Relaxed structures from a DFT study of interstitial F in amorphous In-Zn oxide (In:Zn = 5:1)

They can include metastable forms and reference structures, such as a clean host or a free molecule. Learned potentials proposed many of the starting structures, and made any amorphous part.

A periodic cell (FIn60O102Zn12, charge -1), relaxed in r2SCAN:
175
Lattice="13.2524 0 0 0 13.2524 0 0 0 13.2524" pbc="T T T"
O 12.136 5.46 0.016
In 10.714 6.989 0.08
O 4.527 9.842 0.148
In 6.641 9.856 0.05
F 3.722 2.307 0.382
In 7.378 6.556 0.365
Zn 4.205 11.703 0.379
O 6.259 4.8 0.502
O 6.483 1.824 0.563
In 10.194 11.472 0.632
O 11.288 2.849 0.709
O 6.23 11.995 0.733
O 8.868 13.154 0.799
O 1.658 4.141 0.85
Zn 9.738 4.347 1.087
O 1.492 9.278 1.268
O 6.858 8.288 1.391
O 3.355 13.029 1.448
O 11.827 10.23 1.514
In 10.064 1.357 1.733
In 1.769 2.212 1.713
O 8.699 10.447 1.661
In 13.072 12.001 1.722
In 12.655 4.536 1.812
In 2.284 5.914 1.838
In 5.007 1.08 1.873
In 12.932 8.312 1.9
O 10.903 7.693 2.041
O 8.352 5.768 2.107
O 11.154 12.797 2.083
O 8.827 3.005 2.247
In 6.964 4.066 2.334
O 3.484 7.601 2.343
O 0.72 0.549 2.488
In 7.428 11.947 2.508
O 0.349 6.325 2.618
Zn 10.172 9.529 2.68
O 10.854 4.772 2.867
O 3.305 1.879 3.109
O 0.416 3.251 3.098
Zn 7.371 8.655 3.113
O 6.008 2.444 3.239
In 2.322 9.37 3.254
O 0.982 11.295 3.303
In 2.545 12.823 3.37
In 9.862 6.552 3.494
O 5.715 12.985 3.461
O 8.488 0.083 3.613
O 10.964 1.672 3.748
O 2.989 5.014 3.66
O 3.589 10.968 3.673
O 5.742 4.978 3.906
O 0.155 8.862 3.963
O 6.919 10.424 4.031
In 4.387 6.88 4.122
O 9.109 8.439 4.083
In 13.045 1.429 4.19
In 4.322 3.359 4.21
In 9.813 3.402 4.188
O 10.795 10.625 4.235
In 10.365 12.79 4.268
Zn 1.194 4.452 4.425
O 6.385 7.581 4.475
In 6.88 1.091 4.718
In 12.85 10.815 4.822
In 5.231 11.337 4.861
O 8.868 5.385 4.998
O 2.827 8.224 5.033
O 1.799 0.593 5.133
O 11.266 7.106 5.239
O 12.312 12.922 5.223
O 8.331 2.454 5.371
In 0.14 7.409 5.41
In 6.875 5.717 5.555
Zn 7.04 9.053 5.591
O 0.322 2.893 5.655
In 10.377 9.099 5.781
O 5.105 1.759 5.873
O 1.109 5.686 5.903
O 10.721 3.893 6.083
O 3.369 3.785 6.185
O 4.812 6.234 6.212
O 1.228 10.531 6.176
O 6.466 12.638 6.184
O 9.676 12.83 6.277
O 3.784 11.761 6.429
O 5.307 9.499 6.503
In 2.056 2.231 6.581
In 10.102 5.833 6.699
In 3.138 9.573 6.699
O 8.536 9.705 6.707
In 1.806 12.457 6.684
O 11.709 10.515 6.77
In 2.891 5.925 6.926
In 8.146 11.767 7.004
In 9.106 2.805 7.245
O 6.834 4.216 7.211
O 7.526 6.953 7.213
In 12.297 3.289 7.275
In 11.447 12.825 7.341
In 4.845 0.094 7.433
In 5.056 3.269 7.367
O 0.152 8.123 7.417
In 5.495 7.714 7.718
O 10.464 7.654 7.712
O 2.716 0.74 7.876
O 11.107 1.702 7.873
O 3.317 7.775 7.935
O 0.176 12.64 8.026
In 0.085 10.167 8.077
O 12.468 5.096 8.322
O 0.808 2.747 8.351
O 9.379 4.659 8.393
In 8.617 8.352 8.46
O 8.534 1.575 8.732
O 2.135 10.115 8.686
O 5.278 1.781 8.76
O 2.975 4.872 8.752
In 12.278 7.116 8.824
O 7.643 11.815 8.942
In 7.346 5.277 9.013
O 6.683 8.854 9.153
In 1.016 4.642 9.345
O 5.546 6.283 9.323
O 4.596 12.324 9.329
In 0.99 0.956 9.432
O 10.8 12.485 9.369
Zn 7.073 2.006 9.788
In 2.497 8.261 9.848
In 6.074 10.804 9.816
In 10.293 1.363 9.938
O 8.598 6.685 10.028
O 0.902 6.805 9.99
O 9.442 9.524 10.018
O 12.601 10.042 10.048
Zn 4.098 5.447 10.325
O 4.419 9.66 10.269
In 2.918 11.147 10.449
In 4.252 0.82 10.51
In 9.11 11.638 10.462
O 1.229 12.449 10.536
O 7.206 3.831 10.591
In 9.933 5.151 10.644
O 2.477 1.821 10.668
O 11.42 6.816 10.739
Zn 5.466 7.922 10.655
O 12.397 1.052 10.751
O 10.764 3.281 10.864
In 12.411 12.093 10.854
O 3.72 7.191 11.21
Zn 8.398 8.246 11.214
O 8.938 0.341 11.26
O 6.089 1.262 11.301
O 0.592 4.218 11.34
In 11.177 9.126 11.252
O 4.189 3.998 11.533
O 2.002 9.5 11.586
O 7.265 11.075 11.624
O 10.768 11.221 11.917
O 3.524 12.568 11.95
In 0.267 6.417 11.997
In 12.38 2.714 12.139
O 6.738 7.949 12.09
In 2.364 3.313 12.205
In 5.998 3.292 12.313
Zn 1.695 0.015 12.399
O 9.663 8.58 12.633
In 7.318 0.146 12.656
O 9.261 5.517 12.768
O 12.608 8.291 12.774
Zn 0.576 9.937 12.813
O 0.272 11.88 12.943
O 0.964 1.754 13.002
In 3.14 8.387 13.095
O 1.925 6.728 13.205

A periodic cell (FIn60O102Zn12, charge -1), relaxed in HSE06:
175
Lattice="13.2524 0 0 0 13.2524 0 0 0 13.2524" pbc="T T T"
O 12.149 5.487 0.021
In 6.628 9.835 0.011
In 10.734 7.013 0.074
O 4.527 9.833 0.162
F 3.703 2.296 0.381
In 7.391 6.55 0.364
Zn 4.243 11.717 0.368
O 6.286 4.793 0.507
O 6.457 1.846 0.575
In 10.21 11.515 0.634
O 11.306 2.868 0.704
O 6.291 11.985 0.699
O 8.925 13.223 0.78
O 1.674 4.153 0.852
Zn 9.732 4.367 1.106
O 1.483 9.269 1.29
O 6.945 8.313 1.358
O 11.838 10.241 1.51
O 3.405 13.025 1.478
In 10.114 1.389 1.738
In 1.757 2.239 1.721
O 8.749 10.504 1.68
In 13.075 12.005 1.727
In 12.648 4.559 1.813
In 2.284 5.928 1.833
In 5.001 1.106 1.901
In 12.933 8.324 1.932
O 10.917 7.691 2.038
O 8.35 5.765 2.112
O 11.177 12.816 2.087
O 8.837 3.009 2.265
In 6.97 4.066 2.341
O 3.484 7.593 2.357
O 0.733 0.562 2.49
In 7.428 11.929 2.514
O 0.353 6.329 2.599
Zn 10.184 9.543 2.674
O 10.852 4.782 2.877
O 3.304 1.918 3.101
O 0.397 3.265 3.093
Zn 7.358 8.648 3.115
O 6.014 2.455 3.261
In 2.333 9.377 3.256
O 0.967 11.302 3.307
In 2.528 12.825 3.358
O 5.741 12.99 3.449
In 9.858 6.559 3.49
O 8.49 0.039 3.638
O 2.989 5.021 3.655
O 3.572 10.992 3.679
O 10.97 1.681 3.753
O 5.748 4.98 3.907
O 0.168 8.854 3.992
O 6.879 10.413 4.018
In 4.375 6.9 4.133
O 9.117 8.442 4.066
In 13.049 1.431 4.188
In 4.32 3.389 4.193
In 9.815 3.406 4.199
O 10.816 10.627 4.241
In 10.373 12.785 4.272
Zn 1.195 4.471 4.414
O 6.373 7.581 4.469
In 6.901 1.081 4.715
In 12.858 10.817 4.835
In 5.22 11.359 4.843
O 8.859 5.39 4.995
O 2.875 8.283 5.017
O 1.808 0.586 5.129
O 11.25 7.12 5.245
O 12.31 12.93 5.217
O 8.356 2.432 5.392
In 0.103 7.415 5.446
In 6.863 5.732 5.55
Zn 7.011 9.059 5.598
O 0.338 2.889 5.655
In 10.368 9.108 5.767
O 5.134 1.696 5.871
O 1.141 5.725 5.882
O 10.73 3.904 6.083
O 3.406 3.746 6.197
O 4.79 6.247 6.195
O 1.229 10.537 6.197
O 6.471 12.605 6.183
O 9.694 12.789 6.285
O 3.784 11.75 6.428
O 5.305 9.486 6.541
In 2.061 2.223 6.582
In 10.069 5.828 6.693
In 3.146 9.572 6.705
O 8.54 9.697 6.698
In 1.81 12.457 6.676
O 11.721 10.499 6.764
In 2.902 5.902 6.943
In 8.15 11.751 7.001
O 6.807 4.246 7.202
O 7.506 6.965 7.198
In 9.141 2.795 7.253
In 5.112 3.193 7.325
In 12.306 3.282 7.263
In 11.45 12.83 7.349
In 4.852 0.059 7.436
O 0.118 8.115 7.441
O 10.445 7.622 7.713
In 5.484 7.699 7.722
O 2.716 0.732 7.86
O 11.107 1.711 7.867
O 3.305 7.769 7.93
O 0.176 12.661 8.008
In 0.08 10.155 8.08
O 12.48 5.082 8.308
O 0.807 2.737 8.351
O 9.357 4.653 8.375
In 8.609 8.339 8.45
O 2.121 10.095 8.697
O 8.544 1.607 8.752
O 5.284 1.745 8.753
O 2.919 4.896 8.767
In 12.253 7.088 8.827
O 7.641 11.783 8.93
In 7.333 5.261 9.017
O 6.682 8.83 9.153
O 5.537 6.268 9.312
O 4.598 12.308 9.33
In 0.999 0.948 9.426
In 0.988 4.635 9.36
O 10.789 12.502 9.375
Zn 7.067 1.996 9.808
In 2.481 8.249 9.84
In 6.073 10.775 9.803
In 10.284 1.36 9.948
O 8.586 6.66 10.02
O 0.877 6.807 10.008
O 9.447 9.515 9.995
O 12.576 10.069 10.039
Zn 4.079 5.446 10.32
O 4.412 9.66 10.266
In 2.906 11.132 10.45
In 4.259 0.787 10.514
In 9.092 11.624 10.46
O 1.212 12.442 10.524
O 7.163 3.829 10.593
Zn 5.461 7.906 10.649
O 2.486 1.782 10.682
In 9.929 5.16 10.66
O 11.401 6.806 10.725
O 12.39 1.056 10.755
In 12.397 12.101 10.849
O 10.746 3.283 10.873
O 8.896 0.324 11.24
O 3.703 7.199 11.196
Zn 8.389 8.242 11.199
In 11.168 9.139 11.239
O 6.07 1.264 11.326
O 0.589 4.205 11.346
O 4.163 4.012 11.554
O 1.992 9.498 11.585
O 7.272 10.976 11.583
O 10.758 11.236 11.918
O 3.51 12.544 11.944
In 0.277 6.434 12.011
In 12.376 2.716 12.132
O 6.734 7.907 12.086
In 2.354 3.297 12.207
In 5.968 3.306 12.316
Zn 1.681 0.022 12.377
O 9.673 8.569 12.601
In 7.341 0.209 12.695
O 9.278 5.538 12.781
O 12.598 8.299 12.751
Zn 0.569 9.937 12.83
O 0.959 1.767 13.009
O 0.271 11.886 12.954
In 3.135 8.4 13.068
O 1.934 6.747 13.206
